Relaxed crystal structures

SnGe3O8 (Cmmm), relaxed in r2SCAN:
{"group": "Cmmm", "cell": {"a": 6.408, "b": 6.314, "c": 5.92}, "sites": [["Sn", "2a", 0, 0, 0], ["Ge", "2d", 0, 0, 0.5], ["Ge", "4l", 0, 0.5, 0.2569], ["O", "4g", 0.3183, 0, 0], ["O", "4h", 0.3053, 0, 0.5], ["O", "8n", 0, 0.2002, 0.2664]]}

PbGe3O8 (Cmmm), relaxed in r2SCAN:
{"group": "Cmmm", "cell": {"a": 6.512, "b": 6.352, "c": 6.03}, "sites": [["Pb", "2a", 0, 0, 0], ["Ge", "2d", 0, 0, 0.5], ["Ge", "4l", 0, 0.5, 0.2608], ["O", "4g", 0.3256, 0, 0], ["O", "4h", 0.3053, 0, 0.5], ["O", "8n", 0, 0.2034, 0.2761]]}

PbGe5O12 (P-31m), relaxed in r2SCAN:
{"group": "P-31m", "cell": {"a": 4.863, "c": 8.729}, "sites": [["Pb", "1a", 0, 0, 0], ["Ge", "1b", 0, 0, 0.5], ["Ge", "4h", "1/3", "2/3", 0.2648], ["O", "6k", 0.371, 0, 0.1443], ["O", "6k", 0.6686, 0, 0.3782]]}

SnGe5O12 (P-31m), relaxed in r2SCAN:
{"group": "P-31m", "cell": {"a": 4.822, "c": 8.591}, "sites": [["Sn", "1a", 0, 0, 0], ["Ge", "1b", 0, 0, 0.5], ["Ge", "4h", "1/3", "2/3", 0.2594], ["O", "6k", 0.3567, 0, 0.1382], ["O", "6k", 0.6663, 0, 0.376]]}

GeO2 (P-31m), relaxed in r2SCAN:
{"group": "P-31m", "cell": {"a": 4.768, "c": 4.174}, "sites": [["Ge", "1a", 0, 0, 0], ["Ge", "2d", "1/3", "2/3", 0.5], ["O", "6k", 0.3373, 0, 0.2553]]}

PbGe5O12 (P2), relaxed in r2SCAN:
{"group": "P2", "cell": {"a": 4.402, "b": 8.408, "c": 4.804, "beta": 89.44}, "sites": [["Pb", "1c", 0.5, 0.3369, 0], ["Ge", "1a", 0, -0.0056, 0], ["Ge", "1b", 0, 0.1922, 0.5], ["Ge", "1b", 0, 0.5513, 0.5], ["Ge", "1c", 0.5, 0.6907, 0], ["Ge", "1d", 0.5, 0.8758, 0.5], ["O", "2e", 0.2382, 0.0243, 0.6732], ["O", "2e", 0.2194, 0.1605, 0.1804], ["O", "2e", 0.2179, 0.3647, 0.6402], ["O", "2e", 0.2537, 0.54, 0.1721], ["O", "2e", 0.2608, 0.7056, 0.6709], ["O", "2e", 0.2698, 0.8533, 0.1721]]}

PbGe3O8 (P-3m1), relaxed in r2SCAN:
{"group": "P-3m1", "cell": {"a": 5.723, "c": 4.587}, "sites": [["Pb", "1a", 0, 0, 0], ["Ge", "3f", 0.5, 0, 0.5], ["O", "2d", "1/3", "2/3", 0.7065], ["O", "6i", 0.1776, 0.8224, 0.2778]]}

HgGe2O5 (C2/c), relaxed in r2SCAN:
{"group": "C2/c", "cell": {"a": 6.735, "b": 8.687, "c": 7.061, "beta": 114.74}, "sites": [["Hg", "4e", 0, 0.1731, 0.25], ["Ge", "4b", 0.5, 0, 0.5], ["Ge", "4e", 0, 0.183, 0.75], ["O", "4e", 0.5, 0.0706, 0.75], ["O", "8f", 0.197, 0.0543, 0.9155], ["O", "8f", 0.4042, 0.2012, 0.3964]]}
